Relaxed surfaces of K2Fe4O7 (P-31m)

Miller indices refer to the conventional cell with roughly a = 5.3 Å, c = 7.0 Å. A slab's termination, or an adsorbate's site, needn't be the most stable one. Unless it was free, the lattice is the bulk crystal's, which may come from another functional.

A (10-10) slab (24 Fe, 12 K and 42 O atoms), relaxed in r2SCAN+U:
78
Lattice="5.2072 0 0 0 13.7355 0 0 0 27.7446" pbc="T T F"
K 0 0 7.445
K 0 6.868 7.445
O 3.828 2.246 7.778
O 1.379 4.621 7.778
O 3.828 9.114 7.778
O 1.379 11.49 7.778
Fe 0 3.434 8.169
Fe 0 10.302 8.169
Fe 2.757 1.837 9.272
Fe 2.45 5.031 9.272
Fe 2.757 8.705 9.272
Fe 2.45 11.898 9.272
O 2.604 0 9.374
O 0.927 2.324 9.406
O 4.28 4.544 9.406
O 2.603 6.868 9.374
O 0.928 9.192 9.406
O 4.279 11.411 9.406
K 0 0 10.69
K 0 6.868 10.69
O 3.556 2.289 10.942
O 1.651 4.578 10.942
O 3.557 9.157 10.942
O 1.651 11.447 10.942
Fe 0 3.434 10.97
Fe 0 10.302 10.97
K 2.603 0 12.328
O 0.924 2.299 12.307
O 4.283 4.568 12.307
K 2.604 6.868 12.328
O 0.924 9.167 12.306
O 4.283 11.436 12.306
Fe 2.604 3.434 12.357
Fe 2.604 10.302 12.357
O 0 0 13.872
Fe 5.197 1.837 13.872
O 3.381 2.313 13.872
O 1.826 4.555 13.872
Fe 0.01 5.031 13.872
O 0 6.868 13.872
Fe 5.197 8.705 13.872
O 3.381 9.18 13.872
O 1.826 11.423 13.872
Fe 0.01 11.899 13.872
K 2.603 0 15.417
O 0.924 2.299 15.438
Fe 2.604 3.434 15.388
O 4.283 4.568 15.438
K 2.604 6.868 15.417
O 0.924 9.167 15.438
Fe 2.604 10.302 15.388
O 4.283 11.436 15.438
O 3.556 2.289 16.802
Fe 0 3.434 16.774
O 1.651 4.578 16.802
O 3.557 9.157 16.802
Fe 0 10.302 16.774
O 1.651 11.447 16.802
K 0 0 17.055
K 0 6.868 17.055
O 0.927 2.324 18.338
O 4.28 4.544 18.338
O 0.928 9.192 18.339
O 4.279 11.411 18.339
O 2.604 0 18.371
O 2.603 6.868 18.371
Fe 2.757 1.837 18.473
Fe 2.45 5.031 18.473
Fe 2.757 8.705 18.473
Fe 2.45 11.898 18.473
Fe 0 3.434 19.575
Fe 0 10.302 19.575
O 3.828 2.246 19.966
O 1.379 4.621 19.966
O 3.828 9.114 19.966
O 1.379 11.49 19.966
K 0 0 20.299
K 0 6.868 20.299

A (11-21) slab (40 Fe, 20 K and 70 O atoms), relaxed in r2SCAN+U with the first 48 atoms held:
130
Lattice="9.0191 0 0 0 14.6894 0 0 0 27.7326" pbc="T T F"
O 4.51 0.032 11.756
O 0 7.377 11.756
O 2.927 7.328 11.885
O 6.092 7.328 11.885
O 1.583 14.673 11.885
O 7.436 14.673 11.885
Fe 0 2.843 11.992
Fe 4.51 10.187 11.992
O 0 4.576 12.649
K 3.006 4.576 12.649
K 6.013 4.576 12.649
K 1.503 11.921 12.649
O 4.51 11.921 12.649
K 7.516 11.921 12.649
Fe 0 6.309 13.306
Fe 4.51 13.654 13.306
O 2.927 1.824 13.413
O 6.092 1.824 13.413
O 1.583 9.168 13.413
O 7.436 9.168 13.413
O 0 1.775 13.542
O 4.51 9.119 13.542
Fe 1.503 0.442 13.866
Fe 7.516 0.442 13.866
Fe 3.006 7.787 13.866
Fe 6.013 7.787 13.866
O 4.51 6.454 14.191
O 0 13.799 14.191
O 1.583 6.405 14.32
O 7.436 6.405 14.32
O 2.927 13.75 14.32
O 6.092 13.75 14.32
Fe 4.51 1.92 14.426
Fe 0 9.264 14.426
K 1.503 3.653 15.084
O 4.51 3.653 15.084
K 7.516 3.653 15.084
O 0 10.998 15.084
K 3.006 10.998 15.084
K 6.013 10.998 15.084
Fe 4.51 5.386 15.741
Fe 0 12.731 15.741
O 1.583 0.901 15.847
O 7.436 0.901 15.847
O 2.927 8.245 15.847
O 6.092 8.245 15.847
O 4.51 0.852 15.976
O 0 8.196 15.976
K 1.239 5.322 7.29
O 8.541 7.144 7.254
K 6.028 6.669 7.697
K 1.312 13.668 7.864
O 5.748 2.995 8.404
Fe 8.762 8.465 8.418
O 8.923 3.363 8.491
O 2.85 3.522 8.503
O 7.862 10.365 8.45
O 4.717 10.875 8.628
O 1.855 11.246 8.652
K 6.621 12.77 8.703
Fe 4.607 1.464 8.975
Fe 7.525 2.24 9.093
Fe 1.454 2.364 9.112
Fe 3.078 9.835 9.107
O 2.889 0.802 9.151
Fe 6.051 9.669 9.21
O 0.008 0.896 9.288
O 4.485 8.347 9.309
O 1.445 8.586 9.313
O 6.175 0.622 9.439
Fe 4.39 3.951 9.407
O 7.28 8.102 9.581
Fe 0.257 11.001 9.583
K 8.06 5.572 10.105
K 3.53 12.808 10.144
O 4.831 5.492 10.187
O 8.934 12.77 10.163
O 4.457 2.486 10.764
Fe 4.518 7.219 10.832
Fe 9 14.475 10.823
O 1.585 2.665 11.006
O 7.413 2.704 10.967
O 2.938 10.119 11.021
O 6.135 10.14 11.056
O 0.029 10.04 11.193
Fe 1.493 8.65 11.388
Fe 6.054 1.238 11.46
Fe 2.967 1.294 11.493
Fe 7.538 8.674 11.476
Fe 6.052 14.28 16.239
Fe 1.481 6.899 16.257
Fe 7.526 6.924 16.344
Fe 2.965 14.336 16.273
O 8.99 5.534 16.54
O 2.884 5.433 16.676
O 6.082 5.455 16.712
O 7.434 12.908 16.726
O 1.606 12.869 16.765
Fe 0.019 1.099 16.909
Fe 4.501 8.354 16.901
O 4.562 13.088 16.969
O 4.188 10.081 17.545
O 0.085 2.804 17.57
K 5.489 2.766 17.589
K 0.959 10.002 17.627
Fe 8.762 4.572 18.15
O 1.739 7.471 18.152
O 2.844 0.262 18.294
Fe 4.629 11.622 18.326
O 7.574 6.988 18.419
O 4.534 7.227 18.423
O 9.011 14.678 18.445
Fe 2.968 5.904 18.523
O 6.13 0.082 18.581
Fe 5.941 5.738 18.626
Fe 7.566 13.21 18.621
Fe 1.494 13.334 18.639
Fe 4.412 14.109 18.757
K 2.398 2.804 19.03
O 7.164 4.328 19.081
O 4.302 4.699 19.105
O 6.169 12.051 19.229
O 0.096 12.211 19.242
O 1.157 5.209 19.282
Fe 0.257 7.108 19.315
O 3.271 12.579 19.328
K 7.707 1.906 19.869
K 2.991 8.905 20.036
K 7.781 10.252 20.443
O 0.478 8.43 20.479

A (0001) slab (16 Fe, 8 K and 28 O atoms), relaxed in r2SCAN+U with the first 22 atoms held:
52
Lattice="5.2072 0 0 0 9.0191 0 0 0 29.2955" pbc="T T F"
O 1.828 0 12.345
O 4.293 1.583 12.345
O 1.69 2.927 12.345
O 4.431 4.51 12.345
O 1.69 6.092 12.345
O 4.293 7.436 12.345
Fe 0 0 12.794
Fe 2.604 4.51 12.794
O 0 0 14.648
K 2.604 1.503 14.648
K 0 3.006 14.648
O 2.604 4.51 14.648
K 0 6.013 14.648
K 2.604 7.516 14.648
Fe 0 0 16.501
Fe 2.604 4.51 16.501
O 3.38 0 16.951
O 0.914 1.583 16.951
O 3.517 2.927 16.951
O 0.776 4.51 16.951
O 3.517 6.092 16.951
O 0.914 7.436 16.951
O 2.589 4.619 7.701
K 5.174 3.585 7.822
K 2.639 7.204 7.98
Fe 2.601 4.485 9.488
Fe 0.005 0.026 10.048
O 0.914 1.599 10.043
O 0.916 7.461 10.037
O 3.539 2.947 10.112
O 0.803 4.505 10.131
O 3.488 6.067 10.145
O 3.39 8.995 10.052
Fe 2.615 1.561 11.147
Fe 5.196 5.97 11.148
Fe 5.205 3.05 11.212
Fe 2.608 7.47 11.247
Fe 5.203 6.059 18.049
Fe 2.606 1.46 18.084
Fe 5.195 2.948 18.148
Fe 2.615 7.559 18.147
O 4.323 7.462 19.15
O 1.801 0.005 19.165
O 4.272 1.563 19.184
Fe 2.599 4.483 19.247
O 4.42 4.534 19.244
O 1.69 2.911 19.253
O 1.688 6.068 19.258
Fe 0.003 0.025 19.808
K 5.172 6.324 21.315
K 2.636 0.922 21.475
O 0.015 8.909 21.594

A (11-20) slab (32 Fe, 16 K and 56 O atoms), relaxed in r2SCAN+U with the first 44 atoms held:
104
Lattice="9.0191 0 0 0 13.7355 0 0 0 25.1983" pbc="T T F"
O 4.51 4.565 10.521
O 4.51 11.433 10.521
O 0 0 11.297
K 3.006 0 11.297
K 6.013 0 11.297
Fe 0 1.854 11.297
Fe 3.006 3.434 11.297
Fe 6.013 3.434 11.297
Fe 0 5.014 11.297
O 0 6.868 11.297
K 3.006 6.868 11.297
K 6.013 6.868 11.297
Fe 0 8.721 11.297
Fe 3.006 10.302 11.297
Fe 6.013 10.302 11.297
Fe 0 11.882 11.297
O 4.51 2.303 12.073
O 4.51 9.171 12.073
O 1.583 2.303 12.211
O 7.436 2.303 12.211
O 1.583 9.171 12.211
O 7.436 9.171 12.211
O 2.927 4.565 12.987
O 6.092 4.565 12.987
O 2.927 11.433 12.987
O 6.092 11.433 12.987
O 0 4.565 13.125
O 0 11.433 13.125
K 1.503 0 13.901
O 4.51 0 13.901
K 7.516 0 13.901
Fe 4.51 1.854 13.901
Fe 1.503 3.434 13.901
Fe 7.516 3.434 13.901
Fe 4.51 5.014 13.901
K 1.503 6.868 13.901
O 4.51 6.868 13.901
K 7.516 6.868 13.901
Fe 4.51 8.721 13.901
Fe 1.503 10.302 13.901
Fe 7.516 10.302 13.901
Fe 4.51 11.882 13.901
O 0 2.303 14.677
O 0 9.171 14.677
O 6.202 4.684 7.916
O 6.202 11.553 7.917
K 7.107 0.209 8.003
O 3.332 3.666 7.976
O 0.131 4.472 7.964
K 7.107 7.077 7.999
O 3.333 10.533 7.976
O 0.132 11.337 7.963
O 4.269 0.068 8.533
K 1.446 6.77 8.515
O 4.269 6.936 8.532
K 1.446 13.636 8.515
Fe 4.547 5.016 8.631
Fe 4.547 11.883 8.631
Fe 4.261 1.967 8.787
Fe 1.491 3.466 8.814
Fe 7.553 3.703 8.757
Fe 4.262 8.834 8.786
Fe 1.491 10.333 8.814
Fe 7.553 10.57 8.757
O 8.956 2.28 9.404
O 8.956 9.147 9.404
O 5.987 2.345 9.46
O 5.988 9.212 9.459
O 2.717 2.094 9.831
O 2.717 8.962 9.83
O 1.61 4.598 10.385
O 1.61 11.466 10.385
O 7.43 4.577 10.461
O 7.43 11.445 10.461
O 2.92 2.29 14.737
O 2.92 9.158 14.737
O 6.12 2.269 14.813
O 6.12 9.137 14.813
O 7.226 4.773 15.368
O 7.226 11.641 15.367
O 1.477 4.523 15.739
O 1.478 11.39 15.739
O 4.446 4.587 15.793
O 4.446 11.455 15.794
Fe 3.043 3.163 16.442
Fe 6 3.4 16.385
Fe 8.77 4.9 16.412
Fe 3.042 10.031 16.441
Fe 5.999 10.269 16.385
Fe 8.77 11.768 16.412
Fe 0.037 1.851 16.568
Fe 0.036 8.719 16.568
K 5.953 0.097 16.683
O 8.778 6.799 16.666
K 5.953 6.965 16.683
O 8.778 13.667 16.666
O 4.64 2.396 17.235
O 7.84 3.201 17.222
K 2.593 6.659 17.207
O 4.639 9.263 17.234
O 7.841 10.07 17.222
K 2.594 13.525 17.207
O 1.692 2.182 17.281
O 1.691 9.051 17.282
